Relaxed structures from a DFT study of one Ca atom on free-standing monolayer 1H-WS2 with a vacancy of one W and three of its S neighbours (cut from the upper face)

They can include metastable forms and reference structures, such as a clean host or a free molecule. Learned potentials proposed many of the starting structures, and made any amorphous part.

A slab (CaS51W26), relaxed in r2SCAN+rVV10:
78
Lattice="14.2655 8.2362 0 -14.2655 8.2362 0 0 0 17" pbc="T T F"
S 9.426 7.313 6.545
S -3.241 12.722 6.542
S -1.555 15.499 6.475
S -3.131 1.831 6.568
S -1.581 4.588 6.62
S -6.409 12.77 6.631
S -4.748 4.55 6.732
S 1.624 4.564 6.655
S 4.733 4.565 6.692
S -6.353 7.29 6.736
S -3.17 7.317 6.698
S 0.015 7.345 6.681
S 3.175 7.349 6.699
S 6.319 7.342 6.683
S -11.101 9.984 6.69
S -7.952 10.035 6.703
S -4.773 10.023 6.681
S -1.557 10.085 6.67
S 1.595 10.113 6.704
S 4.771 10.105 6.733
S 7.95 10.098 6.714
S 0.134 12.925 6.66
S 3.199 12.889 6.733
S -7.92 4.588 6.771
S -9.566 7.295 6.752
S 0.084 1.474 7.112
W 11.121 8.127 7.963
W -1.708 13.769 7.973
W -1.499 2.748 8.096
W -4.78 13.708 8.125
W 1.614 2.765 8.197
W 0.013 5.478 8.215
W 6.329 5.493 8.229
W 7.945 8.231 8.224
W -1.578 8.252 8.242
W 9.601 10.925 8.248
W -6.352 10.969 8.236
W -3.175 10.98 8.21
W -0.007 11.048 8.232
W 4.737 2.739 8.265
W -9.514 5.501 8.339
W -6.316 5.472 8.314
W -3.139 5.477 8.256
W 3.167 5.508 8.258
W -7.939 8.226 8.289
W -4.752 8.223 8.272
W -11.13 8.253 8.315
W 1.589 8.266 8.257
W 4.76 8.252 8.271
W 3.171 11.02 8.284
W 6.371 10.983 8.309
W 1.671 13.817 8.322
S 1.195 15.778 9.434
S 9.628 7.28 9.68
S 11.401 9.819 9.696
S -3.176 12.899 9.69
S -0.136 13.014 9.713
S 3.095 1.861 9.848
S -4.681 4.516 9.832
S -1.525 4.493 9.76
S 1.559 4.563 9.797
S 4.756 4.586 9.812
S 7.942 4.59 9.758
S -3.142 7.312 9.819
S 0.002 7.313 9.792
S 3.164 7.337 9.826
S 6.371 7.318 9.804
S 8.009 10.03 9.822
S -7.93 10.08 9.822
S -4.746 10.084 9.802
S -1.581 10.107 9.789
S 1.55 10.114 9.813
S 4.759 10.073 9.849
S -7.899 4.568 9.887
S -6.33 7.322 9.856
S -9.558 7.377 9.872
S 3.129 12.831 9.882
Ca -1.409 15.537 10.525

A slab (CaS51W26), relaxed in r2SCAN+rVV10:
78
Lattice="14.2655 8.2362 0 -14.2655 8.2362 0 0 0 17" pbc="T T F"
Ca -13.11 7.832 6.53
S -0.005 1.935 7.013
S -3.187 1.841 7.144
S -1.637 4.635 7.129
S 1.612 4.636 7.129
S 4.74 4.523 7.228
S -3.191 7.335 7.235
S 3.184 7.334 7.235
S 6.331 7.312 7.249
S 9.496 7.329 7.187
S -0.003 7.381 7.188
S -11.185 9.867 7.241
S -1.576 10.105 7.245
S -6.348 12.795 7.235
S -3.133 12.802 7.22
S 0.096 12.917 7.245
S -4.779 4.557 7.263
S -9.538 7.246 7.316
S -6.353 7.293 7.284
S -7.949 10.022 7.251
S -4.766 10.058 7.251
S 1.599 10.099 7.255
S 4.766 10.075 7.286
S 7.921 10.064 7.277
S 6.336 12.794 7.325
S 3.195 12.857 7.317
S -1.285 15.687 7.723
W -1.545 2.792 8.604
W 1.459 2.818 8.604
W -0.008 5.507 8.697
W 11.086 8.227 8.688
W -3.163 5.486 8.783
W 3.151 5.474 8.769
W 6.321 5.468 8.791
W -7.933 8.218 8.844
W -4.756 8.232 8.821
W 1.582 8.243 8.787
W 4.755 8.223 8.823
W 7.933 8.211 8.813
W -1.587 8.251 8.78
W -9.565 10.925 8.783
W -6.36 10.967 8.804
W -3.179 10.989 8.812
W 0.01 11.02 8.812
W 3.175 10.981 8.845
W 9.551 10.951 8.801
W -4.737 13.735 8.776
W -1.583 13.686 8.777
W -6.327 5.469 8.86
W -11.094 8.088 8.947
W 6.355 10.958 8.866
W 4.764 13.707 8.906
W 1.611 13.751 8.9
S -13.007 7.536 10.041
S -2.944 1.763 10.263
S 2.951 1.861 10.283
S -1.518 4.512 10.269
S 1.493 4.525 10.274
S 4.718 4.526 10.337
S 7.928 4.579 10.342
S -0.009 7.298 10.316
S 9.587 7.321 10.332
S -4.699 4.536 10.381
S -6.322 7.318 10.405
S -3.147 7.31 10.358
S 3.146 7.287 10.356
S 6.344 7.286 10.372
S 4.754 10.036 10.412
S 7.983 10.028 10.391
S -7.974 10.074 10.37
S -4.766 10.072 10.375
S -1.579 10.073 10.358
S 1.565 10.058 10.372
S -3.175 12.848 10.363
S 3.135 12.795 10.449
S 6.376 12.777 10.446
S -0.047 12.869 10.414
S -9.488 7.32 10.47

A slab (CaS51W26), relaxed in r2SCAN+rVV10:
78
Lattice="14.2655 8.2362 0 -14.2655 8.2362 0 0 0 17" pbc="T T F"
Ca -1.457 0.842 6.066
S -3.226 1.862 7.662
S -1.594 4.594 7.682
S 1.629 4.598 7.703
S 9.489 7.319 7.682
S 0.008 7.35 7.746
S -6.362 12.789 7.746
S -3.169 12.762 7.702
S -7.944 4.586 7.82
S -4.778 4.584 7.783
S 4.752 4.559 7.765
S -9.558 7.296 7.793
S -6.356 7.309 7.794
S -3.179 7.323 7.767
S 3.184 7.336 7.772
S 6.334 7.327 7.767
S -11.095 9.979 7.76
S -7.936 10.048 7.774
S -4.762 10.047 7.772
S -1.572 10.077 7.765
S 1.595 10.085 7.774
S 4.758 10.085 7.794
S 7.906 10.081 7.783
S 0.076 12.855 7.76
S 3.168 12.865 7.793
S 0.117 1.669 7.894
S -1.388 15.535 7.89
W -1.551 2.751 9.17
W 1.581 2.801 9.231
W 11.108 8.203 9.169
W -1.636 13.702 9.23
W -4.737 2.734 9.314
W -3.153 5.477 9.314
W 0.012 5.483 9.267
W 3.168 5.492 9.323
W 6.337 5.488 9.319
W -7.941 8.231 9.348
W -4.757 8.227 9.344
W -1.584 8.239 9.319
W 1.59 8.246 9.328
W 4.762 8.242 9.344
W 7.946 8.228 9.314
W -9.525 10.967 9.326
W -6.347 10.972 9.328
W -3.173 10.982 9.323
W 0.005 11.001 9.326
W 3.166 10.997 9.348
W -4.743 13.72 9.266
W -9.538 5.506 9.377
W -6.341 5.489 9.366
W -11.121 8.201 9.373
W 6.342 10.982 9.366
W 1.602 13.766 9.373
S -13.099 7.562 10.365
S -2.984 1.722 10.77
S -1.525 4.49 10.816
S 9.615 7.311 10.815
S 3.05 1.85 10.869
S -4.718 4.546 10.896
S -7.929 4.578 10.934
S 1.541 4.554 10.857
S 4.752 4.566 10.886
S 7.945 4.588 10.861
S -6.344 7.324 10.919
S -3.152 7.3 10.888
S -0.001 7.298 10.862
S 3.166 7.316 10.896
S 6.367 7.316 10.888
S -9.559 7.364 10.93
S 7.97 10.048 10.896
S -7.942 10.073 10.897
S -4.753 10.072 10.896
S -1.578 10.074 10.886
S 1.57 10.077 10.897
S 4.75 10.067 10.919
S 3.108 12.831 10.93
S -3.174 12.861 10.856
S -0.078 12.906 10.869

A slab (CaS51W26), relaxed in r2SCAN+rVV10:
78
Lattice="14.2655 8.2362 0 -14.2655 8.2362 0 0 0 17" pbc="T T F"
S -3.166 1.827 6.79
S -1.602 4.619 6.8
S 1.604 4.592 6.838
S 9.465 7.314 6.801
S -3.174 12.787 6.839
S 4.719 4.544 6.89
S -7.936 4.582 6.95
S -4.767 4.566 6.899
S 7.883 4.554 6.867
S -6.362 7.307 6.914
S -3.183 7.344 6.877
S 3.162 7.343 6.887
S 6.313 7.32 6.877
S -0.003 7.368 6.866
S -7.977 10.05 6.906
S -4.778 10.063 6.887
S -1.577 10.113 6.89
S 1.573 10.119 6.906
S 4.756 10.092 6.914
S 7.927 10.081 6.9
S -9.572 7.273 6.964
S -11.155 9.91 6.957
S 0.105 12.941 6.957
S 3.18 12.889 6.964
S 0.058 1.637 7.132
S -1.388 15.603 7.135
W -1.568 2.807 8.316
W 11.05 8.191 8.317
W -4.711 2.719 8.438
W 1.526 2.822 8.386
W -3.163 5.5 8.431
W -0.008 5.503 8.399
W 3.151 5.501 8.449
W 6.311 5.483 8.436
W 9.495 5.491 8.4
W 7.92 8.225 8.432
W -1.594 8.265 8.435
W 1.577 8.265 8.447
W -6.369 10.974 8.447
W -3.189 10.992 8.45
W -1.68 13.739 8.388
W 4.701 2.73 8.47
W -9.5 5.484 8.549
W -6.327 5.481 8.486
W -7.938 8.228 8.484
W -4.763 8.24 8.455
W 4.747 8.241 8.456
W -0.014 11.036 8.47
W 3.17 10.997 8.484
W 6.355 10.974 8.486
W -11.072 8.134 8.601
W 1.684 13.757 8.601
Ca -0.451 0.263 9.673
S -2.991 1.727 9.944
S 3.028 1.845 10.031
S -4.709 4.547 10.013
S -1.551 4.552 9.957
S 1.524 4.59 9.994
S 4.728 4.574 10.013
S 7.913 4.585 9.984
S -6.325 7.324 10.036
S -3.162 7.325 10.003
S -0.014 7.326 9.983
S 3.152 7.331 10.013
S 6.34 7.311 10.004
S 9.547 7.303 9.958
S 7.973 10.041 10.013
S -7.959 10.081 10.023
S -4.773 10.077 10.013
S -1.598 10.089 10.013
S 1.555 10.088 10.023
S 4.76 10.051 10.036
S -3.213 12.856 9.995
S -0.084 12.925 10.032
S -7.882 4.55 10.075
S -9.455 7.334 10.114
S 3.186 12.757 10.114
S -12.555 7.248 10.21

A slab (CaS51W26), relaxed in r2SCAN+rVV10:
78
Lattice="14.2655 8.2362 0 -14.2655 8.2362 0 0 0 17" pbc="T T F"
S -3.162 1.829 6.902
S 3.136 1.811 6.875
S -1.61 4.661 6.889
S 1.599 4.692 6.864
S -9.403 7.276 6.865
S 9.449 7.302 6.91
S 3.231 12.749 6.889
S -3.218 12.77 6.91
S 0.002 12.821 6.903
S -0.004 1.788 6.96
S 4.737 4.547 6.996
S 7.876 4.548 6.998
S -4.738 4.554 7.004
S -6.31 7.308 7.007
S 6.321 7.303 7.014
S -3.174 7.354 7.01
S -0.005 7.399 6.985
S 3.174 7.355 7.007
S 12.769 7.373 7.031
S 4.781 10.048 7.01
S -7.96 10.066 6.996
S -4.781 10.061 7.014
S -1.583 10.098 7.008
S 1.575 10.094 7.004
S 7.953 10.054 7.008
S 6.404 12.77 6.985
S 1.546 15.577 6.961
W 1.488 2.872 8.326
W -11.036 8.09 8.326
W -1.535 2.838 8.38
W 11.068 8.157 8.396
W -1.668 13.744 8.397
W 1.689 13.725 8.381
W -4.693 2.708 8.544
W 4.665 2.694 8.519
W -3.153 5.499 8.548
W -0.005 5.518 8.486
W 3.147 5.494 8.538
W 9.502 5.487 8.51
W -7.935 8.216 8.539
W 3.185 10.994 8.549
W -0.002 11.055 8.544
W 4.775 13.711 8.487
W -6.311 5.474 8.566
W 6.308 5.468 8.57
W -4.757 8.241 8.583
W 4.757 8.234 8.583
W 7.934 8.215 8.558
W -1.588 8.274 8.57
W 1.584 8.271 8.566
W -6.377 10.966 8.57
W -3.185 11.002 8.558
W 6.37 10.961 8.57
Ca 0.04 0.025 9.248
S 2.802 1.619 9.943
S -2.904 1.694 10.005
S 1.522 4.535 10.043
S -9.578 7.288 10.044
S 0.014 13.111 10.006
S -4.708 4.537 10.118
S -1.526 4.541 10.058
S 4.689 4.514 10.105
S -7.925 4.574 10.103
S 7.922 4.575 10.112
S -6.355 7.312 10.128
S -3.158 7.322 10.133
S -0.002 7.323 10.103
S 3.154 7.314 10.128
S 6.346 7.302 10.136
S 9.581 7.3 10.07
S -8.013 10.042 10.105
S 7.985 10.044 10.123
S -4.769 10.083 10.136
S -1.576 10.13 10.123
S 1.574 10.127 10.118
S 4.761 10.078 10.133
S -3.154 12.885 10.07
S 3.169 12.881 10.058
